Relaxed structures from a DFT study of B on C's site next to B on C's site in C (Fd-3m)

They can include metastable forms, forms that only their symmetry keeps from distorting, and reference structures, such as a clean host or a free molecule. Many lattices were held, and may come from another functional. Learned potentials proposed many of the starting structures, and made any amorphous part.

A supercell with the defect (2 B and 214 C atoms), relaxed in r2SCAN:
216
Lattice="0 0 10.6793 0 -10.6793 0 10.6793 0 0" pbc="T T T"
C 4.005 -10.236 0.443
C 7.564 -10.234 0.445
C 5.784 -8.454 0.444
C 2.236 -8.443 0.446
C 9.331 -8.44 0.449
C 0.444 -6.674 0.443
C 4.007 -6.672 0.445
C 7.559 -6.669 0.446
C 2.226 -4.896 0.444
C 5.784 -4.895 0.446
C 9.344 -4.895 0.445
C 0.445 -3.116 0.445
C 4.01 -3.12 0.445
C 7.56 -3.12 0.449
C 2.238 -1.35 0.448
C 5.785 -1.336 0.445
C 9.333 -1.347 0.497
B 0.568 -10.11 0.569
C 3.115 -9.346 1.333
C 6.673 -9.344 1.335
C 10.185 -9.33 1.349
C 1.333 -7.563 1.334
C 4.894 -7.564 1.334
C 8.445 -7.556 1.334
C 3.115 -5.785 1.334
C 6.672 -5.783 1.335
C 10.234 -5.784 1.336
C 1.335 -4.007 1.335
C 4.896 -4.007 1.335
C 8.454 -4.008 1.338
C 3.123 -2.234 1.334
C 6.672 -2.225 1.338
C 10.23 -2.239 1.349
C 1.346 -0.498 1.346
C 4.895 -0.445 1.335
C 8.442 -0.449 1.349
C 2.236 -10.233 2.236
C 5.784 -10.235 2.225
C 9.331 -10.229 2.239
C 4.006 -8.454 2.225
C 7.561 -8.453 2.226
C 0.444 -8.441 2.238
C 2.225 -6.673 2.225
C 5.784 -6.674 2.225
C 9.341 -6.672 2.226
C 0.445 -4.896 2.225
C 4.005 -4.896 2.225
C 7.563 -4.895 2.226
C 2.226 -3.119 2.226
C 5.784 -3.116 2.226
C 9.345 -3.124 2.234
C 0.449 -1.35 2.239
C 4.007 -1.338 2.225
C 7.556 -1.334 2.234
C 1.333 -9.345 3.116
C 4.894 -9.345 3.115
C 8.445 -9.345 3.123
C 3.114 -7.565 3.114
C 6.672 -7.564 3.115
C 10.231 -7.559 3.12
C 1.334 -5.785 3.115
C 4.894 -5.785 3.115
C 8.453 -5.784 3.116
C 3.115 -4.007 3.115
C 6.674 -4.005 3.116
C 10.233 -4.01 3.12
C 1.334 -2.235 3.124
C 4.895 -2.226 3.116
C 8.453 -2.226 3.118
C 3.119 -0.45 3.119
C 6.669 -0.446 3.12
C 10.234 -0.445 3.116
C 0.444 -10.236 4.005
C 4.007 -10.234 4.007
C 7.559 -10.233 4.01
C 2.225 -8.454 4.006
C 5.784 -8.454 4.005
C 9.341 -8.453 4.007
C 0.445 -6.672 4.007
C 4.005 -6.675 4.004
C 7.563 -6.674 4.005
C 2.225 -4.896 4.005
C 5.784 -4.895 4.005
C 9.344 -4.896 4.007
C 0.446 -3.121 4.01
C 4.005 -3.116 4.005
C 7.564 -3.116 4.007
C 2.226 -1.338 4.007
C 5.783 -1.335 4.007
C 9.344 -1.336 4.006
C 3.115 -9.345 4.894
C 6.672 -9.344 4.896
C 10.234 -9.343 4.894
C 1.334 -7.564 4.894
C 4.894 -7.564 4.894
C 8.453 -7.563 4.895
C 3.115 -5.785 4.894
C 6.674 -5.784 4.895
C 10.234 -5.784 4.895
C 1.335 -4.007 4.896
C 4.895 -4.005 4.895
C 8.454 -4.005 4.895
C 3.116 -2.227 4.895
C 6.674 -2.226 4.895
C 10.235 -2.226 4.896
C 1.336 -0.445 4.894
C 4.895 -0.447 4.895
C 8.453 -0.444 4.896
C 2.226 -10.235 5.783
C 5.784 -10.233 5.784
C 9.344 -10.234 5.784
C 0.445 -8.454 5.783
C 4.005 -8.454 5.783
C 7.563 -8.453 5.784
C 2.225 -6.674 5.783
C 5.784 -6.674 5.784
C 9.344 -6.672 5.782
C 0.446 -4.896 5.783
C 4.005 -4.895 5.784
C 7.565 -4.894 5.785
C 2.227 -3.117 5.784
C 5.785 -3.115 5.785
C 9.345 -3.116 5.784
C 0.446 -1.336 5.784
C 4.007 -1.336 5.783
C 7.564 -1.335 5.784
C 1.335 -9.344 6.672
C 4.896 -9.344 6.672
C 8.454 -9.341 6.671
C 3.115 -7.564 6.672
C 6.674 -7.563 6.674
C 10.233 -7.559 6.669
C 1.335 -5.783 6.672
C 4.895 -5.784 6.674
C 8.454 -5.784 6.674
C 3.116 -4.005 6.674
C 6.675 -4.005 6.674
C 10.235 -4.008 6.671
C 1.338 -2.226 6.671
C 4.896 -2.225 6.674
C 8.454 -2.226 6.673
C 3.12 -0.446 6.669
C 6.672 -0.446 6.672
C 10.235 -0.444 6.673
C 0.445 -10.234 7.563
C 4.01 -10.234 7.559
C 7.56 -10.23 7.559
C 2.226 -8.453 7.56
C 5.784 -8.453 7.563
C 9.345 -8.445 7.555
C 0.446 -6.669 7.558
C 4.005 -6.674 7.563
C 7.564 -6.672 7.563
C 2.227 -4.895 7.562
C 5.785 -4.894 7.564
C 9.345 -4.895 7.563
C 0.449 -3.121 7.558
C 4.007 -3.115 7.564
C 7.566 -3.114 7.565
C 2.234 -1.335 7.555
C 5.785 -1.335 7.564
C 9.346 -1.334 7.563
C 3.123 -9.345 8.445
C 10.23 -9.329 8.44
C 1.334 -7.555 8.444
C 10.235 -2.238 8.441
C 1.349 -0.45 8.44
C 8.443 -0.446 8.442
C 6.672 -9.341 8.454
C 4.895 -7.563 8.453
C 8.453 -7.561 8.453
C 3.117 -5.784 8.452
C 6.674 -5.784 8.453
C 10.235 -5.783 8.453
C 1.338 -4.008 8.453
C 4.896 -4.005 8.454
C 8.454 -4.006 8.453
C 3.118 -2.226 8.453
C 6.674 -2.226 8.453
C 4.896 -0.445 8.453
C 2.238 -10.231 9.329
C 5.785 -10.234 9.343
C 9.333 -10.182 9.332
C 4.007 -8.454 9.341
C 0.45 -8.44 9.329
C 7.556 -8.445 9.345
C 2.226 -6.672 9.341
C 5.783 -6.672 9.344
C 9.344 -6.673 9.343
C 0.446 -4.895 9.343
C 4.007 -4.896 9.343
C 7.564 -4.895 9.344
C 2.234 -3.124 9.344
C 5.785 -3.115 9.344
C 9.346 -3.116 9.345
C 0.494 -1.35 9.329
C 4.007 -1.336 9.343
C 7.564 -1.334 9.345
B 10.112 -0.57 10.109
C 1.346 -9.333 10.181
C 4.895 -9.344 10.234
C 8.442 -9.33 10.23
C 3.119 -7.56 10.229
C 6.669 -7.559 10.233
C 10.234 -7.563 10.234
C 1.336 -5.785 10.234
C 4.895 -5.784 10.232
C 8.453 -5.783 10.235
C 3.12 -4.01 10.233
C 6.672 -4.007 10.233
C 10.235 -4.006 10.235
C 1.349 -2.239 10.229
C 4.896 -2.226 10.234
C 8.443 -2.237 10.233
C 3.116 -0.445 10.234
C 6.674 -0.444 10.235
